Relaxed structures: amorphous Si47H35N18 at 2.247 g/cm³

A learned potential made each cell by melting and quenching, and DFT then relaxed it at 0 K.

A cell of the glass, at a fixed density (H46N24Si62), relaxed in r2SCAN+rVV10:
132
Lattice="11.6213 0 0 0 11.6213 0 0 0 11.6213" pbc="T T T"
Si 0.831 5.655 0.076
H 3.803 9.007 0.064
Si 0.932 9.192 0.246
H 10.147 11.414 0.189
N 8.307 6.669 0.393
H 11.146 9.597 0.471
H 10.982 3.216 0.691
Si 9.412 3.482 0.79
Si 4.002 0.188 0.892
Si 5.085 5.097 0.894
N 4.463 6.68 0.949
Si 0.991 2.604 0.969
N 8.806 1.926 1.079
N 5.293 10.681 1.116
Si 7.003 10.756 1.13
N 7.801 9.22 1.345
Si 0.962 0.378 1.453
H 4.096 4.173 1.512
H 4.917 9.893 1.644
H 5.565 2.422 1.809
N 6.509 4.911 1.844
Si 7.987 5.818 1.845
N 9.234 4.617 2.035
H 10.05 8.277 2.155
Si 0.933 6.209 2.338
Si 1.56 8.405 2.298
N 7.459 0.036 2.555
Si 8.789 1.122 2.601
Si 6.317 3.384 2.632
Si 4.363 7.271 2.562
Si 8.69 8.513 2.691
N 3.252 8.566 2.724
Si 10.88 0.34 2.907
Si 2.8 0.877 2.866
H 7.616 2.845 2.945
Si 1.99 3.035 3.02
H 5.653 7.838 2.969
N 7.97 6.988 3.092
H 0.797 9.16 3.341
H 6.208 9.674 3.545
Si 9.926 4.274 3.614
N 4.076 5.909 3.578
Si 2.49 5.167 3.711
Si 11.458 2.479 3.751
H 8.744 1.858 3.878
Si 7.289 10.589 3.922
N 8.73 9.593 4.017
N 5.591 3.627 4.183
Si 11.093 6.214 4.151
H 10.285 7.434 4.399
Si 3.354 9.202 4.354
H 5.061 1.151 4.526
H 8.754 3.976 4.479
Si 5.313 5.275 4.607
Si 7.216 6.701 4.646
Si 10.065 10.588 4.554
H 4.789 9.296 4.707
Si 2.335 11.194 4.789
H 9.275 0.055 5.214
H 7.262 1.873 5.194
Si 5.838 2.236 5.17
H 6.788 7.99 5.247
H 6.998 11.269 5.184
H 8.261 6.112 5.499
Si 1.284 5.92 5.554
Si 0.308 10.495 5.87
Si 11.21 2.203 6.003
Si 2.523 7.808 5.982
N 4.578 5.122 6.149
H 2.835 3.128 6.195
H 9.356 8.175 6.339
H 8.929 4.691 6.422
H 5.057 11.604 6.401
H 4.202 5.989 6.535
H 3.744 7.411 6.737
Si 3.695 11.113 6.691
N 5.365 2.538 6.825
H 7.872 10.732 6.842
Si 4.156 3.732 6.98
Si 10.143 4.054 6.975
H 6.815 6.331 7.033
H 3.948 9.694 7.079
Si 1.635 2.437 7.171
H 7.691 1.501 7.276
Si 1.102 8.951 7.343
Si 10.863 0.249 7.461
Si 0.252 5.461 7.581
Si 9.169 8.346 7.813
Si 6.498 1.942 8.016
Si 8.816 10.675 8.001
H 3.469 4.018 8.227
Si 7.201 7.105 8.235
Si 2.614 0.716 8.329
N 9.72 3.247 8.396
Si 11.266 7.543 8.427
H 1.768 9.797 8.37
H 5.253 4.988 8.464
H 6.06 8.029 8.468
H 3.32 6.041 8.712
H 3.565 8.475 8.66
Si 0.952 3.715 8.933
N 5.982 0.62 8.966
Si 10.859 2.015 9.137
N 6.991 3.185 9.091
H 4.358 2.792 9.37
Si 0.651 0.108 9.502
Si 6.19 4.633 9.527
N 7.322 5.922 9.515
Si 3.131 7.306 9.461
Si 8.608 3.062 9.611
Si 7.115 11.076 9.62
H 6.306 9.847 9.671
Si 4.444 0.547 9.756
H 9.834 6.339 9.936
N 9.401 1.617 10.097
H 4.34 10.72 10.096
Si 0.98 7.503 10.315
H 7.611 8.57 10.368
Si 8.642 5.785 10.592
Si 4.202 3.037 10.829
H 5.855 8.087 10.847
Si 2.021 3.798 10.947
N 8.779 4.128 10.972
N 5.309 4.377 10.988
Si 4.47 7.773 11.232
H 9.766 8.682 11.229
N 4.479 1.406 11.33
Si 2.065 11.055 11.348
N 7.596 11.439 11.274
H 11.107 5.103 11.394
Si 9.057 0.719 11.461
Si 8.378 8.355 11.604

A cell of the glass, at a fixed density (H46N24Si62), relaxed in r2SCAN+rVV10:
132
Lattice="11.6213 0 0 0 11.6213 0 0 0 11.6213" pbc="T T T"
N 4.385 10.412 0.104
N 2.642 5.32 0.336
N 3.514 7.821 0.442
Si 4.192 4.595 0.622
N 8.195 7.937 0.552
Si 1.469 0.683 0.704
Si 5.116 7.271 0.687
H 9.229 10.298 0.759
Si 2.387 6.794 1.3
H 4.18 3.385 1.432
H 8.12 3.711 1.459
N 5.079 5.789 1.547
Si 5.592 1.349 1.572
Si 11.095 4.052 1.623
Si 0.419 8.082 1.615
N 5.818 8.56 1.574
Si 9.232 0.841 1.792
H 6.735 2.242 1.767
Si 4.985 10.025 1.807
Si 0.814 10.429 1.985
N 6.056 11.346 2.021
Si 1.112 2.495 2.139
Si 7.422 8.186 2.064
H 2.395 3.235 2.201
Si 9.129 3.081 2.348
H 4.437 1.705 2.41
H 11.489 5.277 2.387
H 6.589 4.099 2.675
H 2.865 6.514 2.668
Si 7.621 11.176 2.786
Si 6.141 5.474 2.895
N 7.397 6.685 2.884
N 8.008 9.477 3.016
N 3.884 9.898 3.083
Si 10.635 11.259 3.18
H 2.912 0.713 3.33
Si 2.505 10.914 3.444
Si 10.82 7.517 3.626
H 9.033 4.93 3.72
Si 8.787 6.367 3.91
Si 9.505 9.436 4.03
H 3.717 3.153 4.137
H 5.118 7.81 4.051
H 4.505 0.858 4.362
Si 0.694 2.25 4.409
N 5.577 5.355 4.488
Si 4.141 8.851 4.452
Si 8.64 2.941 4.624
H 3.135 6.193 4.578
H 2.85 8.213 4.748
Si 7.744 0.81 4.776
H 5.192 4.474 4.798
H 10.856 4.937 4.999
H 5.226 6.125 5.033
Si 2.614 3.252 5.135
H 7.582 3.864 5.113
Si 11.366 0.319 5.237
Si 5.553 1.062 5.374
H 6.719 9.707 5.377
Si 10.761 3.528 5.483
Si 2.306 5.514 5.591
Si 1.632 10.679 5.56
Si 0.305 6.752 5.71
H 5.379 2.39 6.021
Si 8.378 6.962 6.151
Si 5.446 9.78 6.157
Si 8.878 9.288 6.322
H 3.151 2.67 6.394
H 7.018 6.484 6.528
Si 1.019 8.759 6.643
N 5.332 11.475 6.637
N 10.351 0.447 6.693
Si 8.666 11.579 6.722
H 4.744 4.326 6.993
H 3.324 7.858 6.987
H 7.774 3.29 7.434
Si 2.022 0.155 7.547
H 3.113 1.159 7.517
Si 3.575 5.094 7.526
Si 10.275 6.508 7.457
N 5.558 8.677 7.493
Si 11.541 3.273 7.724
Si 10.622 8.82 7.762
Si 11.495 0.937 8.043
H 5.344 2.743 7.998
H 6.838 5.741 7.978
H 6.432 8.732 8.015
Si 5.997 0.375 8.108
N 7.701 0.505 8.14
Si 4.176 7.902 8.181
H 4.155 1.778 8.544
Si 1.98 9.695 8.541
N 5.165 1.974 8.66
H 9.382 2.24 8.737
Si 2.029 3.863 8.711
N 4.28 6.261 8.669
Si 7.907 3.895 8.796
N 6.754 5.16 8.814
Si 10.108 4.666 8.931
H 4.58 10.463 8.966
H 2.511 2.594 9.35
N 5.402 10.98 9.276
N 3.377 8.915 9.368
Si 8.389 1.407 9.47
Si 11.608 9.903 9.58
H 8.353 7.168 9.74
Si 5.434 5.612 9.767
H 3.214 0.37 9.94
N 7.298 2.703 9.963
H 1.614 6.712 9.97
H 8.539 9.697 10.18
Si 0.165 0.44 10.324
Si 5.632 2.632 10.346
Si 1.65 5.315 10.503
H 10.791 6.899 10.515
H 0.183 2.992 10.622
H 6.286 8.979 10.591
N 4.952 4.192 10.685
Si 5.949 10.381 10.737
Si 11.252 4.359 10.95
N 5.955 6.845 10.855
Si 7.706 6.764 11.011
Si 11.171 8.217 11.096
Si 3.22 9.137 11.059
Si 9.767 1.002 11.216
H 9.731 2.514 11.183
H 1.936 9.776 11.329
H 7.035 11.194 11.283
Si 3.608 0.473 11.367
H 8.116 5.393 11.404
Si 9.16 9.167 11.435
N 5.052 1.481 11.512

A cell of the glass, at a fixed density (H47N23Si62), relaxed in r2SCAN+rVV10:
132
Lattice="11.5975 0 0 0 11.5975 0 0 0 11.5975" pbc="T T T"
H 0.239 10.737 0.048
N 10.968 1.502 0.159
H 6.839 2.066 0.321
N 2.243 2.529 0.379
Si 6.862 3.558 0.358
Si 2.861 4.341 0.385
Si 4.452 10.404 0.372
Si 5.146 6.877 0.526
H 4.78 1.989 0.624
Si 9.845 5.964 0.677
Si 0.473 2.484 1.009
H 0.122 3.906 0.966
H 3.781 7.275 0.981
Si 8.869 8.081 1.047
Si 9.753 0.774 1.193
H 11.209 5.794 1.219
Si 3.551 1.637 1.329
Si 5.005 4.655 1.269
H 4.901 9.356 1.315
H 1.257 10.673 1.441
N 3.584 11.545 1.415
H 2.053 4.975 1.459
Si 8.528 4.387 1.665
H 0.297 8.906 1.823
Si 1.064 7.617 1.947
Si 6.839 7.557 2.046
H 6.304 11.326 2.031
N 10.54 11.222 2.271
Si 2.386 10.65 2.366
Si 9.5 9.827 2.528
N 0.608 1.857 2.581
Si 8.865 2.372 2.644
H 8.151 10.439 2.615
N 3.38 2.207 2.922
H 7.481 1.968 3.009
N 5.408 4.803 2.975
H 4.252 7.916 3
Si 2.915 8.523 2.996
H 6.378 8.607 2.997
Si 7.069 5.488 3.062
H 9.903 6.145 3.067
H 1.657 4.152 3.164
Si 0.054 0.388 3.366
Si 5.753 11.267 3.413
Si 1.824 2.718 3.472
H 4.856 10.095 3.55
Si 11.162 6.781 3.588
N 1.571 11.24 3.816
H 9.676 2.583 3.85
Si 4.647 1.619 4
H 5.718 2.61 4.045
H 3.287 5.963 3.991
H 6.888 11.037 4.337
Si 4.502 5.225 4.394
H 2.517 8.706 4.398
Si 10.1 8.668 4.416
N 10.946 0.81 4.877
H 10.931 3.955 4.886
H 8.315 1.183 5.029
N 1.573 2.543 5.133
H 11.035 9.484 5.226
H 3.966 1.345 5.268
Si 11.363 5.3 5.332
Si 7.323 5.854 5.31
N 5.594 6.176 5.343
N 3.919 4.003 5.485
H 2.026 7.656 5.485
H 4.178 8.391 5.48
H 3.506 10.74 5.543
Si 2.035 10.781 5.456
Si 9.435 0.466 5.655
H 9.043 10.637 5.684
H 8.993 3.215 5.783
N 1.391 5.233 5.934
Si 8.491 7.819 5.855
H 1.468 9.48 5.854
H 5.792 0.508 6.025
Si 0.482 1.539 5.977
Si 2.289 3.806 6.044
Si 4.883 7.407 6.325
N 6.456 2.799 6.406
Si 7.825 3.809 6.469
Si 1.98 6.735 6.62
N 1.362 0.25 6.694
Si 4.889 3.337 6.731
Si 10.05 6.443 6.913
H 9.706 0.906 7.041
H 11.393 2.333 7.007
H 4.289 1.992 7.087
H 10.871 10.314 7.089
N 3.606 6.517 7.171
H 7.821 0.751 7.329
Si 6.387 1.118 7.254
Si 6.748 8.584 7.287
H 2.354 3.305 7.432
H 3.357 8.934 7.606
Si 0.428 10.879 7.803
H 0.006 4.239 7.876
Si 0.299 7.048 8.138
N 8.272 3.868 8.19
H 1.314 9.784 8.225
N 4.707 4.134 8.264
H 9.291 10.179 8.356
Si 5.937 10.571 8.386
Si 8.736 5.501 8.559
Si 3.95 5.652 8.634
H 3.396 1.123 8.713
Si 4.14 9.172 8.847
N 6.289 1.937 8.971
Si 7.247 7.182 9.067
Si 7.82 2.63 9.247
N 11.507 0.025 9.298
Si 0.328 4.361 9.315
Si 4.856 2.809 9.376
N 3.449 1.796 9.483
N 0.532 2.639 9.734
Si 5.122 7.19 9.831
Si 9.649 9.954 9.786
N 9.059 1.624 9.852
Si 10.826 1.523 10.011
Si 11.142 8.105 9.98
Si 2.134 5.531 10.066
Si 10.337 5.845 10.088
Si 1.964 1.796 10.332
H 7.317 3.797 10.458
Si 7.936 8.714 10.644
Si 2.739 9.517 10.603
Si 1.129 11.202 10.567
H 4.979 3.412 10.714
Si 6.512 10.601 10.667
Si 8.559 0.138 10.871
Si 1.487 7.572 11.177

A cell of the glass, at a fixed density (H46N24Si62), relaxed in r2SCAN+rVV10:
132
Lattice="11.6213 0 0 0 11.6213 0 0 0 11.6213" pbc="T T T"
Si 10.141 2.551 0.076
H 5.201 6.772 0.096
H 6.196 11.521 0.135
H 9.486 7.5 0.282
Si 0.745 8.382 0.271
Si 3.557 10.389 0.412
Si 2.87 2.69 0.54
N 8.699 9.951 0.622
N 9.512 1.096 0.833
Si 5.157 3.213 0.859
N 11.016 3.447 1.17
Si 2.837 8.352 1.211
H 5.368 4.569 1.459
Si 10.864 5.176 1.494
H 6.343 10.223 1.736
Si 1.055 0.784 1.808
Si 2.551 4.642 1.99
Si 8.609 5.346 2.007
Si 3.307 0.246 2.103
H 10.526 7.225 2.245
Si 11.098 8.62 2.233
Si 9.087 9.723 2.292
Si 9.064 1.154 2.541
H 7.771 1.824 2.509
H 8.327 3.98 2.517
H 5.407 8.145 2.532
Si 4.989 1.726 2.558
H 0.245 11.347 2.574
Si 0.008 2.747 2.657
H 3.794 5.02 2.703
Si 6.172 9.352 2.908
H 6.121 0.891 3.021
N 7.844 8.678 3.24
Si 0.625 4.943 3.348
N 8.926 11.163 3.254
N 10.244 2.048 3.429
Si 2.967 8.338 3.532
H 6.404 3.275 3.604
H 4.453 2.487 3.706
Si 8.013 6.831 3.693
Si 3.731 10.498 3.947
H 2.13 1.771 3.989
H 6.603 6.586 4.071
Si 0.783 8.543 4.125
H 7.954 9.032 4.216
N 5.5 10.232 4.221
H 2.874 4.495 4.527
H 7.872 4.765 4.538
H 4.59 5.848 4.648
H 6.009 1.15 4.696
Si 7.189 3.498 4.834
H 0.589 9.775 4.907
H 10.007 9.524 4.964
Si 9.231 10.788 4.966
Si 9.9 1.983 5.098
N 8.206 2.103 5.071
Si 0.084 6.569 5.102
Si 4.178 7.177 5.153
Si 2.473 1.318 5.348
N 3.085 11.33 5.334
H 5.41 7.974 5.37
Si 9.43 6.606 5.578
N 10.18 0.377 5.725
N 5.9 0.886 5.679
Si 6.139 10.803 5.731
H 7.774 1.584 5.836
Si 3.033 4.074 5.93
N 7.802 10.206 5.856
N 3.592 2.462 5.991
N 10.641 3.171 6.075
N 6.1 3.659 6.173
N 1.075 1.387 6.345
Si 5.204 2.211 6.539
H 8.237 3.906 6.453
Si 9.576 4.463 6.616
H 0.519 10.39 6.598
Si 11.581 0.116 6.726
N 1.532 4.213 6.727
H 3.911 4.944 6.693
H 5.345 6.187 6.685
H 1.979 8.495 6.684
N 8.747 7.553 6.922
Si 0.474 2.89 6.98
Si 3.534 11.005 6.959
Si 2.846 7.351 7.116
N 5.118 10.351 7.058
Si 1.05 5.846 7.169
Si 6.1 5.041 7.271
Si 8.306 9.201 7.254
H 3.498 0.693 7.619
H 7.54 0.341 7.67
H 2.579 10.155 7.671
H 5.299 1.964 7.988
Si 8.009 6.304 8.059
N 9.512 10.188 8.128
H 11.371 0.367 8.163
H 9.554 1.294 8.398
N 7.009 9.038 8.361
Si 8.706 0.092 8.541
Si 5.51 9.811 8.664
Si 9.297 4.606 8.834
Si 4.938 4.44 9.207
Si 11.363 5.483 9.173
Si 3.546 8.289 9.194
H 3.075 0.368 9.31
Si 0.636 3.304 9.268
Si 10.562 9.715 9.521
H 10.737 1.637 9.644
H 4.886 5.86 9.697
Si 7.304 7.876 9.651
Si 1.295 9.185 9.727
H 5.537 1.135 9.884
Si 2.86 3.513 9.958
N 8.026 0.032 10.123
H 7.365 2.483 10.081
H 5.988 7.972 10.328
Si 2.288 11.197 10.278
Si 6.278 11.526 10.28
N 11.316 2.071 10.382
N 10.659 11.15 10.567
Si 6.518 3.538 10.66
H 8.985 5.657 10.799
H 9.096 3.31 11.012
Si 0.416 0.505 11.135
Si 9.035 8.623 11.054
Si 3.846 7.084 11.211
Si 0.287 6.217 11.299
Si 2.415 5.335 11.4
H 6.905 6.576 11.352
Si 9.152 11.399 11.404
Si 7.722 5.347 11.511
H 4.902 10.064 11.516

A cell of the glass, at a fixed density (H46N24Si62), relaxed in r2SCAN+rVV10:
132
Lattice="11.6213 0 0 0 11.6213 0 0 0 11.6213" pbc="T T T"
Si 3.878 6.429 0.007
Si 7.585 2.068 0.13
N 10.234 8.093 0.155
Si 3.442 0.897 0.306
N 11.189 10.627 0.316
Si 5.475 10.387 0.648
Si 11.145 2.175 0.706
Si 1.571 3.342 0.721
Si 9.246 3.507 0.748
Si 11.582 8.982 0.694
N 2.474 11.127 0.729
H 1.229 4.77 0.779
Si 4.776 4.459 0.891
H 6.921 10.579 0.864
H 4.198 7.51 0.978
Si 8.865 7.865 1.23
Si 10.692 0.049 1.625
H 1.341 6.442 1.567
H 10.558 5.276 1.832
Si 3.48 2.705 1.874
N 8.992 11.324 2.037
Si 7.916 1.055 2.172
H 9.144 6.804 2.237
N 4.664 10.432 2.173
N 0.136 8.629 2.336
Si 2.972 10.604 2.283
H 7.46 5.443 2.502
Si 5.979 5.575 2.572
H 5.691 7.038 2.591
H 2.399 9.318 2.604
Si 8.547 9.744 2.656
Si 1.099 7.265 2.758
N 6.425 0.848 3.049
Si 8.471 3.169 2.97
H 0.443 3.916 2.972
H 2.518 5.181 3.018
N 11.573 11.193 3.065
Si 11.038 4.971 3.205
N 6.956 9.685 3.28
Si 5.764 10.934 3.349
H 2.411 7.585 3.36
N 2.633 0.143 3.491
H 0.738 1.947 3.557
Si 11.277 9.598 3.654
Si 3.035 4.009 3.779
N 0.094 6.407 3.845
Si 1.037 0.556 3.946
Si 6.511 2.346 4.024
N 9.607 9.469 4.037
H 3.386 0.407 4.121
Si 5.184 4.531 4.493
Si 9.541 4.223 4.759
H 7.745 7.7 4.808
Si 6.873 8.881 4.807
H 2.19 5.9 4.968
N 0.411 8.884 5.046
N 5.127 11.027 4.973
H 10.661 1.41 5.218
N 5.29 8.324 5.214
Si 11.307 7.208 5.308
H 0.854 0.2 5.367
N 7.001 1.534 5.48
Si 1.623 3.254 5.489
H 2.214 1.877 5.62
Si 9.254 10.084 5.65
Si 4.261 9.674 5.669
Si 10.962 2.744 5.798
Si 1.978 8.942 5.83
N 7.54 10.191 5.808
H 7.257 4.309 5.87
Si 4.95 6.7 5.851
H 9.934 11.372 5.855
Si 6.492 11.571 5.977
Si 2.682 6.738 6.075
H 7.335 2.089 6.266
H 0.651 6.676 6.262
H 4.417 1.844 6.381
Si 9.473 5.964 6.359
H 8.142 6.604 6.402
H 9.75 9.102 6.638
Si 6.472 4.294 7.138
H 8.578 0.672 7.176
Si 4.531 3.066 7.224
H 4.4 9.808 7.154
H 7.533 8.141 7.332
H 2.857 11.547 7.343
H 6.076 0.076 7.379
H 0.218 11.356 7.395
H 11.269 7.801 7.471
N 1.692 9.435 7.543
Si 2.426 3.808 7.576
H 0.281 5.527 7.822
Si 5.947 6.358 7.921
Si 1.715 5.926 7.992
H 2.588 9.22 7.998
Si 10.772 2.719 8.143
Si 1.552 11.438 8.066
Si 8.861 1.414 8.429
Si 0.524 8.455 8.447
H 8.276 10.196 8.374
Si 9.663 4.724 8.495
Si 1.315 2.096 8.612
Si 7.507 8.946 8.573
Si 7.754 3.428 8.749
H 6.095 9.23 8.904
H 4.888 10.989 8.911
N 1.604 7.251 9.133
H 10.546 6.939 9.421
N 11.005 9.329 9.414
Si 4.666 2.534 9.46
H 10.58 0.278 9.653
Si 5.505 0.395 9.789
N 1.432 10.948 9.773
N 8.296 8.132 9.853
Si 9.982 8.133 10.084
Si 7.837 0.395 10.169
Si 5.699 6.029 10.198
Si 11.382 10.825 10.223
H 3.548 9.57 10.356
Si 2.551 2.459 10.461
Si 6.242 3.675 10.656
Si 9.469 5.223 10.798
Si 1.783 7.099 10.837
H 8.406 10.779 10.772
H 11.097 1.746 10.893
Si 7.739 6.897 10.992
Si 2.307 10.084 10.976
H 10.768 5.714 11.298
H 0.725 6.191 11.296
N 4.897 0.124 11.393
N 1.447 8.666 11.498
H 5.346 9.115 11.527

A cell of the glass, at a fixed density (H46N24Si62), relaxed in r2SCAN+rVV10:
132
Lattice="11.6213 0 0 0 11.6213 0 0 0 11.6213" pbc="T T T"
N 2.826 0.845 0.043
Si 10.178 5.95 0.196
Si 7.698 10.861 0.304
Si 8.273 2.843 0.526
H 1.449 5.228 0.606
H 11.508 8.317 0.584
Si 2.272 6.45 0.907
Si 3.556 4.057 0.981
H 3.808 7.857 1.084
Si 3.359 9.262 1.132
H 7.213 3.635 1.211
H 6.497 10.861 1.171
H 4.821 3.354 1.299
H 7.54 6.308 1.348
Si 8.644 7.303 1.286
H 6.204 8.148 1.273
Si 11.189 0.705 1.411
Si 2.465 1.373 1.639
N 2.264 3.09 1.628
N 3.581 5.63 1.713
Si 0.821 8.028 1.706
H 9.998 9.49 1.842
N 1.871 9.382 1.916
Si 9.448 10.868 1.883
Si 9.974 2.545 2.018
Si 10.845 4.666 1.998
N 4.583 10.015 2.063
N 1.118 0.422 2.223
H 6.028 5.447 2.316
Si 5.738 8.802 2.507
N 3.843 1.064 2.586
H 6.22 2.292 2.692
Si 1.238 3.911 2.773
Si 4.776 5.941 2.926
Si 1.452 10.53 3.081
H 6.844 9.442 3.245
Si 4.22 11.16 3.297
N 4.982 7.565 3.414
Si 4.978 2.017 3.461
H 2.007 4.951 3.47
Si 9.234 7.56 3.58
H 0.791 2.879 3.722
Si 9.559 5.327 3.811
Si 11.443 8.145 3.767
N 0.193 9.832 3.986
Si 9.071 2.165 4.101
H 6.626 4.274 4.075
N 2.82 10.595 4.102
Si 8.989 11.539 4.077
H 4.457 7.858 4.234
H 6.981 11.387 4.2
N 4.436 5.172 4.421
H 1.833 1.317 4.62
Si 7.878 4 4.803
H 0.501 7.325 4.806
Si 5.758 0.282 4.871
Si 4.082 3.578 4.924
H 2.627 3.325 5.032
H 0.833 5.018 5.05
Si 11.049 10.96 5.036
H 2.685 10.901 5.056
H 4.796 5.738 5.186
Si 11.043 4.78 5.452
Si 0.794 1.111 5.646
Si 10.686 2.536 5.654
Si 8.424 8.185 5.669
H 6.946 8.047 5.808
H 2.884 5.658 5.925
H 5.167 9.011 5.9
Si 9.083 10.346 6.043
H 6.151 5.599 6.37
N 4.717 3.17 6.485
Si 5.048 10.372 6.484
Si 6.403 2.515 6.598
H 2.715 8.163 6.557
H 0.41 8.99 6.62
H 3.601 10.554 6.779
Si 7.383 5.025 6.928
Si 2.117 5.371 7.133
H 4.899 6.799 7.05
H 1.537 4.013 7.15
H 8.259 2.545 7.314
Si 1.428 8.157 7.294
H 4.456 0.845 7.393
N 0.898 6.544 7.385
Si 10.979 5.783 7.501
Si 1.736 1.368 7.709
Si 3.899 2.207 7.676
Si 9.689 2.376 7.716
Si 9.23 7.214 7.704
H 6.858 3.831 7.755
H 11.619 10.694 7.957
H 2.11 11.593 8.013
N 7.926 6.144 8.17
Si 8.53 10.59 8.255
Si 4.523 6.507 8.44
Si 6.205 10.752 8.441
N 3.118 5.544 8.504
Si 6.151 1.456 8.859
N 1.61 8.83 8.874
Si 10.773 3.95 8.953
N 4.743 2.504 9.186
N 4.309 8.047 9.206
Si 0.259 9.88 9.177
Si 9.486 0.754 9.34
N 5.586 5.473 9.313
Si 9.721 8.872 9.317
Si 0.751 2.41 9.533
H 3.349 11.464 9.462
H 8.07 4.193 9.605
Si 7.063 6.264 9.679
Si 5.613 8.999 9.837
H 1.064 4.954 9.99
Si 2.811 8.333 10.015
Si 5.012 3.988 10.06
Si 2.457 5.371 10.087
N 6.935 7.93 10.098
H 1.948 2.93 10.206
N 0.806 10.942 10.401
Si 9.197 4.245 10.587
Si 2.507 11.153 10.631
Si 11.389 0.688 10.705
Si 7.647 1.209 10.669
N 3.542 4.305 10.905
N 2.483 6.894 10.865
H 6.065 3.67 11.027
H 7.521 5.724 10.959
H 11.237 6.586 10.991
Si 8.179 8.712 11.074
N 3.045 9.609 11.122
H 3.51 1.442 11.193
H 5.402 9.57 11.173
